Relaxed structures: Pd(111) on LaGaO3(120) (orthorhombic perovskite structure)

The metal film is strained to fit the substrate, and the learned potential PET-MAD placed it. DFT then relaxed the substrate's upper half and the film's two nearest planes, with the rest of the film rigid.

The substrate's slab alone (12 Ga, 12 La and 36 O atoms), relaxed in r2SCAN+rVV10:
60
Lattice="0 5.5075 0 -13.4281 0 0 0 0 28.9918" pbc="T T F"
O -12.5 0.548 5.5
O -5.732 4.667 5.714
La -1.047 5.444 6.385
La -7.69 0.042 6.486
Ga -11.152 5.505 6.522
Ga -4.421 0.019 6.577
O -3.196 1.364 6.61
O -7.574 2.325 6.558
O -0.87 3.146 6.55
O -9.814 4.277 6.776
O -10.318 1.453 7.332
O -3.433 4.195 7.437
Ga -2.248 2.703 7.809
Ga -8.956 2.759 7.796
La -12.398 2.671 7.899
La -5.59 2.873 7.903
O -5.589 0.497 8.012
O -12.283 5.054 8.016
O -1.051 1.226 8.467
O -7.623 4.105 8.588
O -8.114 1.268 8.983
O -1.228 4.042 9.093
O -3.394 2.343 9.405
O -10.064 3.145 9.445
La -10.095 0.018 9.54
Ga -6.723 0.019 9.611
La -3.258 5.47 9.649
Ga -0.018 5.489 9.59
O -12.252 1.498 10.022
O -5.337 4.251 10.165
O -5.844 1.477 10.596
O -12.374 4.235 10.679
La -7.939 2.718 11.007
Ga -11.185 2.719 11.072
Ga -4.466 2.788 11.056
La -1.101 2.768 11.101
O -1.14 0.392 11.198
O -7.815 5.093 11.24
O -9.955 1.286 11.549
O -3.093 4.048 11.646
O -3.532 1.391 12.101
O -10.138 3.966 12.211
O -12.342 2.238 12.637
O -5.581 3.287 12.666
Ga -2.232 0.005 12.85
La -5.585 0.14 12.788
La -12.22 5.374 12.834
Ga -8.94 5.472 12.837
O -7.757 1.461 13.211
O -0.925 4.154 13.284
O -1.336 1.48 13.957
O -10.289 0.426 14.116
Ga -0.023 2.745 14.102
Ga -6.75 2.781 14.069
O -7.987 4.125 14.058
O -3.598 5.084 14.102
La -3.467 2.794 14.18
La -10.103 2.713 14.273
O -5.451 1.886 14.92
O -12.107 3.53 14.99

The substrate's slab alone (12 Ga, 12 La and 36 O atoms), relaxed in r2SCAN+rVV10:
60
Lattice="0 5.5075 0 -13.4281 0 0 0 0 28.9918" pbc="T T F"
O -12.5 0.548 5.5
O -5.732 4.667 5.714
La -1.047 5.444 6.385
La -7.69 0.042 6.486
Ga -11.152 5.505 6.522
Ga -4.421 0.019 6.577
O -3.196 1.364 6.61
O -7.574 2.325 6.558
O -0.87 3.146 6.55
O -9.814 4.277 6.776
O -10.318 1.453 7.332
O -3.433 4.195 7.437
Ga -2.248 2.703 7.809
Ga -8.956 2.759 7.796
La -12.398 2.671 7.899
La -5.59 2.873 7.903
O -5.589 0.497 8.012
O -12.283 5.054 8.016
O -1.051 1.226 8.467
O -7.623 4.105 8.588
O -8.114 1.268 8.983
O -1.228 4.042 9.093
O -3.394 2.343 9.405
O -10.064 3.145 9.445
La -10.095 0.018 9.54
Ga -6.723 0.019 9.611
La -3.258 5.47 9.649
Ga -0.018 5.489 9.59
O -12.252 1.498 10.022
O -5.337 4.251 10.165
O -5.85 1.474 10.592
O -12.371 4.236 10.662
La -7.942 2.717 11.014
Ga -11.18 2.726 11.066
Ga -4.469 2.783 11.055
La -1.099 2.771 11.114
O -1.127 0.389 11.202
O -7.811 5.094 11.242
O -9.967 1.281 11.554
O -3.084 4.038 11.657
O -3.544 1.373 12.084
O -10.136 3.965 12.197
O -12.336 2.276 12.643
O -5.593 3.271 12.656
La -5.599 0.132 12.769
La -12.226 5.406 12.781
Ga -8.945 5.458 12.843
Ga -2.235 0.007 12.856
O -7.768 1.454 13.217
O -0.891 4.182 13.308
O -1.361 1.499 13.905
O -7.989 4.127 14.05
O -10.316 0.395 14.108
Ga -0.036 2.743 14.129
Ga -6.765 2.779 14.077
O -3.608 5.076 14.101
La -3.49 2.796 14.175
La -10.136 2.695 14.271
O -5.458 1.9 14.931
O -12.117 3.356 15.124

The strained film alone (48 Pd atoms), relaxed in r2SCAN+rVV10:
48
Lattice="0 5.5075 0 -13.4281 0 0 0 0 28.9918" pbc="T T F"
Pd -13.233 0.348 17.146
Pd -8.757 0.348 17.146
Pd -4.281 0.348 17.146
Pd -10.995 1.725 17.146
Pd -6.519 1.725 17.146
Pd -2.043 1.725 17.146
Pd -13.233 3.102 17.146
Pd -8.757 3.102 17.146
Pd -4.281 3.102 17.146
Pd -10.995 4.479 17.146
Pd -6.519 4.479 17.146
Pd -2.043 4.479 17.146
Pd -11.619 0.348 19.484
Pd -7.143 0.348 19.484
Pd -2.667 0.348 19.484
Pd -9.381 1.725 19.484
Pd -4.905 1.725 19.484
Pd -0.429 1.725 19.484
Pd -11.619 3.102 19.484
Pd -7.143 3.102 19.484
Pd -2.667 3.102 19.484
Pd -9.381 4.479 19.484
Pd -4.905 4.479 19.484
Pd -0.429 4.479 19.484
Pd -10.019 0.348 21.796
Pd -5.542 0.348 21.796
Pd -1.066 0.348 21.796
Pd -12.257 1.725 21.796
Pd -7.781 1.725 21.796
Pd -3.304 1.725 21.796
Pd -10.019 3.102 21.796
Pd -5.542 3.102 21.796
Pd -1.066 3.102 21.796
Pd -12.257 4.479 21.796
Pd -7.781 4.479 21.796
Pd -3.304 4.479 21.796
Pd -13.003 0.348 24.042
Pd -8.527 0.348 24.042
Pd -4.05 0.348 24.042
Pd -10.765 1.725 24.042
Pd -6.289 1.725 24.042
Pd -1.812 1.725 24.042
Pd -13.003 3.102 24.042
Pd -8.527 3.102 24.042
Pd -4.05 3.102 24.042
Pd -10.765 4.479 24.042
Pd -6.289 4.479 24.042
Pd -1.812 4.479 24.042
